Relaxed structures from a DFT study of P on In's site near the interface of Al2O3 on In-terminated InP(001)

They can include metastable forms and reference structures, such as a clean host or a free molecule. Learned potentials proposed many of the starting structures, and made any amorphous part.

A periodic cell (Al58H2In55O98P49, charge +1, net moment 1 μB), relaxed in r2SCAN:
262
Lattice="11.8136 0 0 0 11.8136 0 0.3338 0.4991 31.6408" pbc="T T T"
In 6.479 5.706 0.013
In 0.527 0.128 0.082
O 7.906 10.846 0.115
In 9.003 3.036 0.153
In 2.781 3.299 0.226
In 11.515 6.286 0.182
In 6.073 0.03 0.427
In 8.934 9.223 0.916
In 2.95 9.077 1.01
P 4.527 4.756 1.545
P 7.413 1.774 1.7
P 10.288 4.639 1.701
P 1.55 1.716 1.824
P 7.317 7.486 1.771
P 1.36 7.406 1.85
P 10.653 10.778 1.862
P 4.556 10.64 2.045
In 5.893 3.272 3.139
In 8.963 0.301 3.196
In 11.819 3.191 3.186
In 3.063 6.064 3.216
In 8.844 6.086 3.255
In 0.045 9.106 3.317
In 2.97 0.326 3.388
In 5.973 8.984 3.369
P 4.53 1.782 4.744
P 10.356 1.773 4.747
P 1.535 4.62 4.685
P 7.369 4.64 4.741
P 10.352 7.581 4.715
P 7.495 10.57 4.681
P 4.411 7.582 4.782
P 1.542 10.56 4.798
In 5.985 0.22 6.16
In 11.823 0.248 6.19
In 2.986 3.186 6.212
In 8.865 3.197 6.224
In 5.927 6.124 6.227
In 11.873 6.12 6.159
In 8.91 9.085 6.196
In 2.99 9.094 6.27
P 1.5 1.71 7.681
P 7.41 1.693 7.696
P 4.443 4.66 7.703
P 10.375 4.672 7.669
P 1.492 7.601 7.693
P 7.407 7.63 7.678
P 4.494 10.589 7.686
P 10.36 10.573 7.68
In 2.98 0.234 9.143
In 5.92 3.172 9.149
In 8.895 6.15 9.129
In 11.82 9.086 9.143
In 8.882 0.218 9.165
In 11.831 3.185 9.151
In 2.969 6.132 9.162
In 5.935 9.095 9.168
P 4.431 1.721 10.641
P 10.351 1.71 10.642
P 1.474 4.682 10.644
P 7.404 4.672 10.601
P 4.457 7.593 10.642
P 10.364 7.6 10.637
P 1.469 10.583 10.611
P 7.405 10.564 10.661
In 2.916 9.062 12.036
In 11.811 0.224 12.12
In 5.929 0.264 12.099
In 2.944 3.201 12.093
In 8.879 3.221 12.078
In 5.941 6.113 12.115
In 11.824 6.14 12.145
In 8.871 9.048 12.099
P 4.404 10.537 13.46
P 1.419 1.789 13.584
P 7.409 1.774 13.572
P 4.434 4.649 13.605
P 10.338 4.654 13.629
P 7.464 7.529 13.616
P 1.47 7.65 13.621
P 10.33 10.516 13.583
In 5.946 9.113 14.89
In 2.904 12.01 14.856
In 2.94 6.132 15.042
In 8.855 12.038 14.991
In 5.935 3.211 15.084
In 11.721 9.022 15.131
In 11.74 3.19 15.168
In 8.949 6.102 15.192
P 4.398 1.576 16.399
P 4.56 7.59 16.424
P 1.35 10.736 16.392
P 7.139 10.761 16.355
P 10.311 1.588 16.64
P 1.414 4.779 16.579
P 7.395 4.623 16.703
P 10.413 7.519 16.791
In 2.973 9.165 17.462
In 8.707 9.224 17.532
In 2.901 3.103 17.676
In 8.393 2.628 17.957
In 6.253 6.518 17.999
P 5.447 0.5 18.115
In 0.292 0.451 18.194
O 6.699 1.336 18.349
O 1.498 7.994 18.387
In 0.407 6.25 18.5
O 7.26 8.165 18.627
O 1.484 2.036 18.816
O 4.394 3.355 19.116
O 2.632 10.236 19.31
O 8.571 10.306 19.386
O 4.493 0.636 19.461
H 8.806 2.304 19.642
O 3.381 6.013 19.664
Al 1.302 9.054 19.764
O 0.678 4.61 19.919
Al 4.597 4.848 19.999
O 6.076 5.833 19.982
Al 7.087 9.315 19.986
O 11.397 9.362 20.004
O 5.492 9.979 20.105
O 11.5 11.814 20.117
Al 1.101 2.931 20.28
Al 10.072 10.666 20.332
Al 3.986 10.761 20.348
O 11.694 6.958 20.63
Al 4.523 2.291 20.656
O 6.405 2.305 20.91
O 11.381 2.506 21.05
Al 3.08 6.836 21.14
O 2.253 8.354 21.102
Al 8.035 1.533 21.152
O 2.611 2.916 21.226
O 9.513 0.483 21.375
Al 0.436 5.52 21.411
O 7.212 8.193 21.41
Al 10.943 8.361 21.516
O 4.774 3.978 21.562
Al 6.199 6.726 21.556
O 9.547 9.589 21.644
Al 11.35 0.82 21.821
O 8.558 3.129 21.909
O 3.122 10.662 21.985
O 4.351 1.062 22.085
Al 6.678 3.687 22.135
O 2.108 5.654 22.12
O 4.529 6.897 22.142
O 7.293 11.983 22.142
Al 10.29 3.304 22.241
O 1.228 0.928 22.53
O 10.942 4.929 22.455
Al 3.041 4.068 22.586
O 6.891 5.435 22.57
O 9.861 7.407 22.657
Al 8.458 8.562 22.709
O 0.319 9.065 22.685
Al 2.133 9.258 22.656
Al 2.862 0.381 22.888
Al 5.908 0.93 22.881
Al 8.956 11.485 23.041
O 10.839 11.468 23.234
O 10.982 2.287 23.494
O 6.403 2.576 23.505
Al 10.226 6.058 23.701
O 1.589 3.722 23.759
O 4.136 4.723 23.85
O 2.873 8.089 23.794
O 8.512 9.974 23.892
Al 1.024 2.034 23.967
Al 3.801 6.544 23.969
O 7.597 7.688 24.047
Al 11.757 10.214 24.013
O 8.789 1.103 24.16
Al 7.2 6.001 24.266
O 1.755 10.299 24.275
O 2.877 1.25 24.445
O 8.916 5.187 24.467
O 11.714 6.372 24.626
O 6.113 12.194 24.601
Al 7.277 1.728 24.793
Al 1.159 5.095 24.884
O 5.3 6.797 24.871
Al 10.271 1.605 25.124
Al 2.387 8.947 25.276
Al 8.157 8.932 25.32
O 12.08 1.372 25.413
Al 5.001 4.558 25.39
O 6.751 4.705 25.39
O 2.609 5.926 25.386
O 10.97 9.55 25.435
O 6.343 9.531 25.592
O 9.437 7.569 25.769
Al 8.49 4.107 25.908
Al 11.356 7.758 25.914
Al 3.698 1.376 26.04
O 10.186 3.288 25.991
O 4.602 2.949 26.118
Al 5.397 8.128 26.068
Al 6.065 11.194 26.089
O 7.785 2.477 26.241
O 1.233 8.297 26.414
O 3.723 8.709 26.381
O 9.716 0.444 26.493
O 1.027 4.256 26.454
O 4.549 11.786 26.735
O 8.571 9.706 26.918
Al 10.252 10.501 26.912
Al 0.753 0.941 27.012
O 4.493 5.306 27.02
Al 2.612 5.06 27.156
O 11.087 6.51 27.22
O 2.395 1.423 27.277
Al 11.402 3.567 27.256
Al 9.323 6.622 27.255
O 6.56 7.422 27.252
O 12.058 11.145 27.261
O 8.63 5.028 27.443
O 6.923 12.064 27.409
Al 8.408 1.268 27.597
Al 2.594 8.057 27.776
Al 4.816 3.619 27.891
O 11.537 1.966 28.047
O 1.923 6.394 28.121
Al 5.553 6.305 28.287
Al 7.652 8.836 28.275
O 3.072 3.764 28.368
O 10.804 9.402 28.433
Al 5.378 12.137 28.54
O 4.888 2.045 28.612
Al 12.084 6.11 28.582
O 4.152 7.515 28.566
O 6.075 9.665 28.612
O 6.154 4.604 28.654
O 8.839 7.454 28.675
O 8.557 2.659 28.757
O 11.669 4.405 28.831
Al 0.409 10.335 28.794
Al 3.066 1.899 28.929
Al 7.882 4.238 28.92
O 2.002 9.495 28.875
O 9.218 12.104 29.034
O 3.678 11.925 29.329
Al 10.669 1.197 29.427
Al 5.173 8.54 29.582
Al 10.009 8.38 29.696
O 11.476 7.098 29.823
O 8.467 9.527 29.779
O 6.139 7.086 29.933
O 11.797 11.685 29.913
Al 3.025 10.487 29.983
Al 8.05 11.198 30.004
O 6.445 12.005 30.018
O 1.743 2.132 30.135
Al 0.575 3.474 30.188
O 8.134 4.823 30.618
O 10.918 2.463 30.732
O 4.182 9.366 30.727
H 4.298 2.972 30.878
O 1.291 4.725 31.2
O 10.373 8.428 31.447
O 2.121 10.827 31.441

A periodic cell (Al58H2In55O98P49, charge +2), relaxed in r2SCAN:
262
Lattice="11.8136 0 0 0 11.8136 0 0.3338 0.4991 31.6408" pbc="T T T"
In 6.477 5.747 0.024
In 0.56 0.119 0.089
In 9.017 3.059 0.139
O 7.958 10.869 0.124
In 2.816 3.363 0.232
In 11.497 6.365 0.185
In 6.118 0.027 0.489
In 2.99 9.076 1.024
In 8.976 9.267 0.974
P 4.54 4.811 1.56
P 7.436 1.815 1.705
P 10.302 4.676 1.675
P 1.576 1.758 1.796
P 7.332 7.533 1.769
P 1.371 7.433 1.855
P 10.686 10.836 1.885
P 4.565 10.658 2.063
In 5.914 3.321 3.143
In 8.989 0.364 3.221
In 0.033 3.239 3.171
In 3.075 6.108 3.244
In 8.864 6.127 3.245
In 0.082 9.153 3.328
In 2.985 0.378 3.382
In 5.997 9.024 3.396
P 4.54 1.839 4.731
P 1.54 4.669 4.694
P 7.386 4.7 4.732
P 10.366 7.634 4.698
P 7.51 10.633 4.691
P 10.38 1.85 4.752
P 4.42 7.639 4.8
P 1.561 10.626 4.797
In 5.994 0.298 6.165
In 11.846 0.318 6.19
In 3.007 3.243 6.214
In 8.886 3.281 6.228
In 0.07 6.191 6.162
In 5.954 6.184 6.23
In 8.938 9.143 6.189
In 3.009 9.175 6.281
P 1.516 1.781 7.683
P 7.413 1.792 7.686
P 4.462 4.727 7.694
P 10.379 4.768 7.68
P 1.489 7.693 7.688
P 7.435 7.697 7.672
P 10.378 10.644 7.666
P 4.493 10.687 7.694
In 8.896 0.308 9.121
In 11.845 3.27 9.134
In 2.99 6.225 9.124
In 5.964 9.186 9.131
In 2.982 0.326 9.178
In 5.937 3.268 9.168
In 8.918 6.248 9.167
In 11.831 9.18 9.159
P 10.356 1.787 10.6
P 1.487 4.789 10.595
P 7.417 4.774 10.637
P 4.483 7.695 10.584
P 7.419 10.67 10.616
P 4.448 1.82 10.664
P 10.363 7.736 10.687
P 1.456 10.68 10.653
In 2.967 9.148 12.001
In 5.957 0.331 12.087
In 11.761 0.33 12.145
In 2.954 3.349 12.069
In 8.892 3.263 12.059
In 11.87 6.245 12.117
In 5.963 6.28 12.108
In 8.869 9.235 12.127
P 1.414 1.915 13.525
P 10.352 4.744 13.543
P 4.398 10.647 13.458
P 7.406 1.841 13.581
P 4.452 4.813 13.562
P 1.551 7.739 13.589
P 7.401 7.783 13.641
P 10.242 10.72 13.706
In 3.006 0.458 14.822
In 5.789 3.21 15.011
In 8.975 6.28 15.006
In 11.776 9.137 15.015
In 5.817 9.265 15.013
In 11.777 3.326 15.086
In 3.016 6.258 15.069
In 8.754 0.438 15.21
P 1.368 10.902 16.308
P 4.671 1.44 16.398
P 7.367 4.773 16.433
P 10.635 7.466 16.544
P 1.588 4.734 16.561
P 4.558 7.73 16.616
P 10.347 1.833 16.695
P 7.082 10.791 16.716
In 8.906 9.071 17.214
In 2.979 2.828 17.496
In 2.966 9.436 17.493
In 8.98 3.557 17.889
In 6.428 6.554 17.95
In 0.24 0.501 18.128
O 1.52 8.142 18.384
In 1.043 6.137 18.598
O 7.918 7.767 18.623
O 1.545 1.95 18.849
P 6.406 11.238 18.908
O 9.132 10.108 18.99
O 4.189 3.285 19.147
O 4.897 11.534 19.141
O 7.317 0.574 19.326
H 9.263 4.021 19.517
O 2.546 10.422 19.464
O 3.099 5.975 19.653
O 6.581 9.963 19.742
Al 1.353 9.119 19.807
Al 4.412 4.844 19.881
O 5.851 5.856 19.87
O 0.638 4.495 19.961
Al 7.996 8.9 19.977
O 11.465 11.865 20.091
Al 1.08 2.832 20.293
O 11.551 9.428 20.305
Al 10.169 10.619 20.269
Al 3.71 11.214 20.541
O 11.724 6.899 20.632
Al 4.381 2.446 20.75
O 6.217 2.433 20.811
Al 7.636 1.266 21.014
O 11.343 2.422 21.125
O 2.246 8.297 21.099
Al 2.977 6.75 21.204
O 9.302 9.259 21.276
O 9.28 12.097 21.304
O 2.507 2.82 21.352
Al 0.311 5.425 21.408
O 7.211 7.918 21.352
O 4.537 4.109 21.534
Al 6.088 6.572 21.507
Al 10.956 8.237 21.529
O 4.298 0.8 21.553
Al 11.226 0.718 21.772
O 8.395 2.899 21.792
Al 10.085 3.239 22.137
Al 6.652 3.556 22.135
O 2.971 10.573 22.11
O 1.978 5.612 22.171
O 4.44 6.832 22.157
O 6.964 11.977 22.286
O 10.776 4.852 22.403
O 6.802 5.305 22.549
Al 2.934 4.064 22.612
Al 2.049 9.105 22.64
O 1.098 0.893 22.74
O 9.862 7.366 22.696
Al 8.373 8.386 22.669
O 0.269 8.932 22.823
Al 8.719 11.48 23.006
Al 5.433 0.767 23.135
O 10.717 11.336 23.08
Al 2.456 11.762 23.33
O 10.694 2.343 23.522
O 6.148 2.465 23.49
Al 10.153 5.979 23.712
O 8.487 9.861 23.739
Al 0.602 2.198 23.849
O 1.475 3.705 23.795
O 2.82 8.085 23.838
O 4.028 4.655 23.909
Al 3.74 6.498 24.035
O 7.561 7.591 24.039
Al 11.615 10.171 24.007
O 3.684 0.801 24.229
O 8.715 1.016 24.163
Al 7.096 5.926 24.25
O 1.675 10.394 24.331
O 8.834 5.116 24.452
O 11.637 6.314 24.626
Al 7.196 1.678 24.734
O 5.271 6.773 24.846
O 6.145 12.097 24.776
Al 1.097 5.098 24.926
Al 10.115 1.611 25.198
O 12.009 1.367 25.333
Al 2.341 8.947 25.311
Al 8.133 8.874 25.267
Al 4.96 4.401 25.387
O 6.688 4.62 25.368
O 2.537 5.944 25.398
O 10.886 9.535 25.441
O 6.343 9.452 25.558
O 9.398 7.53 25.758
Al 8.432 4.076 25.925
Al 11.294 7.723 25.914
Al 3.91 1.177 26.042
O 10.152 3.29 26.041
O 4.659 2.809 26.124
Al 5.371 8.082 26.065
O 7.796 2.413 26.171
Al 6.17 11.072 26.241
O 1.167 8.289 26.401
O 3.686 8.674 26.38
O 9.678 0.426 26.522
O 0.992 4.231 26.467
Al 0.756 0.927 26.924
O 8.515 9.702 26.859
Al 10.206 10.49 26.92
O 4.62 11.611 26.871
O 4.446 5.211 26.977
O 2.444 1.313 27.102
Al 2.575 5.013 27.166
O 11.042 6.48 27.225
O 6.528 7.36 27.235
O 12.05 11.133 27.204
Al 11.38 3.554 27.29
Al 9.273 6.602 27.26
O 8.545 5.03 27.437
O 6.958 12.025 27.535
Al 8.387 1.27 27.64
Al 2.563 8.013 27.786
Al 4.784 3.549 27.902
O 11.57 1.932 28.008
O 1.881 6.359 28.113
O 3.024 3.671 28.309
Al 5.524 6.262 28.281
Al 7.621 8.831 28.258
O 10.767 9.418 28.397
O 4.123 7.455 28.547
O 6.017 9.629 28.532
O 4.855 1.973 28.614
Al 12.041 6.096 28.601
Al 5.363 12.06 28.614
O 8.473 2.679 28.731
O 6.089 4.569 28.664
O 8.814 7.47 28.662
Al 0.402 10.32 28.744
Al 3.026 1.818 28.868
Al 7.824 4.249 28.939
O 11.643 4.389 28.852
O 1.974 9.451 28.856
O 9.247 12.148 29.072
O 3.615 11.883 29.33
Al 10.745 1.167 29.433
Al 5.144 8.51 29.55
Al 9.975 8.412 29.685
O 8.43 9.558 29.725
O 11.442 7.123 29.813
O 6.13 7.077 29.907
O 11.843 11.645 29.889
Al 2.979 10.442 29.993
Al 8.067 11.229 30.024
O 1.721 2.087 30.079
O 6.418 11.941 30.085
Al 0.598 3.464 30.2
O 8.115 4.845 30.615
O 10.931 2.455 30.713
O 4.161 9.33 30.701
H 4.292 3.091 30.809
O 1.32 4.733 31.168
O 10.369 8.501 31.421
O 2.11 10.786 31.464

A periodic cell (Al58H2In55O98P49, charge +2), relaxed in r2SCAN:
262
Lattice="11.8136 0 0 0 11.8136 0 0.3338 0.4991 31.6408" pbc="T T T"
In 6.494 5.696 0.037
In 0.492 0.127 0.096
O 7.933 10.885 0.103
In 9.014 3.043 0.184
In 2.775 3.306 0.223
In 11.507 6.314 0.2
In 6.085 0.048 0.422
In 8.937 9.253 0.927
In 2.947 9.105 1.051
P 4.526 4.763 1.534
P 7.411 1.79 1.707
P 10.296 4.658 1.709
P 1.544 1.729 1.816
P 7.324 7.505 1.762
P 1.361 7.421 1.859
P 10.65 10.802 1.879
P 4.57 10.668 2.046
In 5.896 3.296 3.133
In 8.968 0.334 3.202
In 11.835 3.213 3.184
In 3.079 6.082 3.206
In 8.85 6.115 3.25
In 0.052 9.129 3.317
In 2.978 0.356 3.374
In 5.984 9.004 3.361
P 4.539 1.809 4.726
P 10.369 1.804 4.743
P 1.554 4.643 4.671
P 7.376 4.668 4.727
P 10.357 7.61 4.702
P 7.505 10.595 4.665
P 4.421 7.606 4.77
P 1.554 10.589 4.783
In 6.002 0.256 6.126
In 0.082 6.156 6.12
In 11.843 0.28 6.174
In 3.01 3.215 6.192
In 8.881 3.237 6.204
In 5.945 6.156 6.211
In 3.006 9.128 6.248
In 8.926 9.123 6.175
P 10.403 4.718 7.629
P 4.514 10.633 7.647
P 1.529 1.742 7.658
P 7.422 1.729 7.663
P 4.465 4.687 7.683
P 1.499 7.636 7.66
P 7.426 7.672 7.654
P 10.375 10.608 7.66
In 3.015 0.271 9.109
In 8.902 0.27 9.123
In 5.95 3.208 9.12
In 11.868 3.241 9.096
In 2.983 6.169 9.11
In 8.941 6.208 9.081
In 11.83 9.114 9.111
In 5.957 9.153 9.121
P 7.463 4.719 10.537
P 4.461 1.759 10.622
P 10.384 1.775 10.572
P 1.492 4.735 10.613
P 4.466 7.649 10.564
P 10.387 7.639 10.635
P 1.499 10.61 10.557
P 7.434 10.61 10.623
In 11.842 0.279 12.011
In 2.969 3.257 12.042
In 8.967 3.314 12.017
In 5.997 6.197 11.978
In 2.906 9.063 11.981
In 5.974 0.306 12.062
In 11.86 6.182 12.137
In 8.89 9.111 12.073
P 4.404 10.554 13.373
P 1.404 1.85 13.509
P 7.499 1.854 13.48
P 4.502 4.756 13.466
P 10.406 10.585 13.505
P 7.457 7.576 13.562
P 1.478 7.697 13.639
P 10.373 4.728 13.664
In 2.869 12.029 14.711
In 5.847 9.062 14.811
In 9.026 0.374 14.867
In 6.064 3.4 14.902
In 3.056 6.203 14.953
In 11.703 9.096 15.139
In 11.718 3.165 15.16
In 9.001 6.266 15.181
P 4.631 1.556 16.002
P 7.256 10.775 16.065
P 1.782 4.512 16.433
P 1.41 10.8 16.38
P 4.503 7.669 16.497
P 10.389 1.567 16.713
P 7.458 4.66 16.679
P 10.403 7.666 16.798
P 5.848 12 17.226
In 3.145 2.73 17.625
In 8.686 9.3 17.604
In 3.085 9.432 17.612
In 8.348 2.554 17.874
In 6.292 6.555 17.931
O 4.835 11.099 17.891
O 6.714 1.104 18.089
In 0.442 0.348 18.32
O 1.589 7.92 18.407
In 1.52 5.905 18.451
O 7.148 8.276 18.591
O 1.623 1.999 18.909
O 4.367 3.292 19.228
O 2.335 10.205 19.463
O 8.427 10.356 19.463
H 8.659 2.187 19.583
O 3.317 6.003 19.749
Al 1.063 8.754 19.851
O 0.775 4.668 19.998
Al 4.625 4.863 19.999
O 6.025 5.921 19.953
Al 6.929 9.326 20.018
O 11.185 9.328 19.981
O 11.47 11.795 20.178
Al 1.162 2.953 20.333
O 5.237 9.697 20.292
Al 9.978 10.719 20.357
Al 3.605 9.959 20.686
O 6.376 2.34 20.913
Al 4.502 2.48 20.883
O 0.254 7.252 20.855
O 11.408 2.544 21.031
Al 8.015 1.541 21.138
O 2.505 8.487 21.186
Al 3.126 6.852 21.285
O 9.507 0.536 21.401
O 2.643 2.979 21.354
Al 0.466 5.642 21.44
O 7.231 8.207 21.413
O 4.809 4.112 21.612
Al 6.216 6.745 21.576
Al 10.896 8.479 21.606
O 9.504 9.738 21.771
Al 11.324 0.855 21.856
O 8.562 3.158 21.872
O 4.346 1.074 22.02
O 7.27 11.956 22.082
Al 10.3 3.354 22.205
Al 6.745 3.707 22.157
O 2.125 5.705 22.217
O 4.574 6.919 22.224
O 3.092 10.638 22.256
O 10.92 5.012 22.386
O 1.214 0.965 22.531
O 6.933 5.455 22.566
O 9.834 7.461 22.649
Al 2.973 4.13 22.722
O 0.296 9.2 22.711
Al 5.904 0.895 22.849
Al 8.406 8.61 22.754
Al 2.864 0.471 22.869
Al 2.066 9.29 22.871
Al 8.944 11.453 23.035
O 10.814 11.531 23.326
O 10.963 2.319 23.466
O 6.389 2.558 23.479
Al 10.199 6.093 23.696
O 1.519 3.765 23.815
O 4.113 4.732 23.931
O 2.808 8.066 23.91
Al 0.992 2.057 23.988
O 8.444 9.993 23.962
O 8.745 1.111 24.122
Al 3.761 6.544 24.108
O 7.567 7.689 24.058
Al 11.706 10.271 24.126
Al 7.203 6 24.281
O 2.866 1.314 24.429
O 8.915 5.183 24.456
O 1.668 10.258 24.463
O 11.671 6.397 24.644
O 6.081 12.169 24.566
Al 7.24 1.711 24.788
Al 1.09 5.116 24.97
O 5.274 6.795 24.955
Al 10.235 1.571 25.093
O 12.048 1.347 25.404
O 6.751 4.693 25.381
Al 2.321 8.915 25.424
Al 8.105 8.923 25.371
Al 5.007 4.55 25.455
O 2.56 5.918 25.463
O 10.895 9.526 25.484
O 6.287 9.504 25.623
O 9.373 7.544 25.812
Al 8.481 4.082 25.908
O 10.163 3.261 25.978
Al 11.289 7.753 25.986
Al 3.671 1.377 26.05
O 4.602 2.933 26.143
Al 6.02 11.181 26.069
O 7.754 2.46 26.233
Al 5.353 8.118 26.162
O 9.669 0.417 26.459
O 0.98 4.238 26.506
O 1.161 8.253 26.529
O 3.671 8.664 26.49
O 4.503 11.764 26.704
Al 0.712 0.917 27.015
O 8.514 9.685 26.967
Al 10.185 10.492 26.966
O 4.471 5.279 27.07
Al 2.581 5.025 27.217
O 11.033 6.461 27.244
O 2.355 1.406 27.268
Al 11.344 3.537 27.282
Al 9.269 6.59 27.297
O 6.529 7.395 27.311
O 12.011 11.124 27.283
O 6.879 12.045 27.387
O 8.598 4.987 27.454
Al 8.375 1.237 27.58
Al 4.795 3.582 27.934
Al 2.545 8.004 27.889
O 11.488 1.931 28.046
O 1.879 6.34 28.194
Al 7.601 8.803 28.323
O 3.049 3.719 28.392
Al 5.53 6.273 28.354
O 10.758 9.378 28.452
Al 5.351 12.087 28.545
O 4.857 1.995 28.618
Al 12.026 6.064 28.617
O 6.015 9.641 28.626
O 6.134 4.566 28.694
O 8.801 7.426 28.715
O 4.112 7.458 28.654
O 8.544 2.613 28.753
Al 0.364 10.312 28.822
Al 3.033 1.852 28.936
Al 7.867 4.192 28.942
O 11.607 4.364 28.861
O 1.95 9.46 28.938
O 9.202 12.047 28.988
O 3.643 11.879 29.311
Al 10.627 1.174 29.438
Al 5.141 8.519 29.632
Al 9.973 8.361 29.724
O 11.416 7.066 29.843
O 8.419 9.499 29.815
O 11.752 11.662 29.933
O 6.139 7.081 29.965
Al 2.989 10.467 30.017
Al 8.039 11.183 30.007
O 6.432 11.979 30.013
O 1.707 2.092 30.131
Al 0.551 3.443 30.207
O 8.134 4.799 30.626
O 10.892 2.432 30.747
O 4.152 9.356 30.762
H 4.278 2.968 30.868
O 1.279 4.706 31.192
O 10.391 8.469 31.458
O 2.109 10.843 31.476
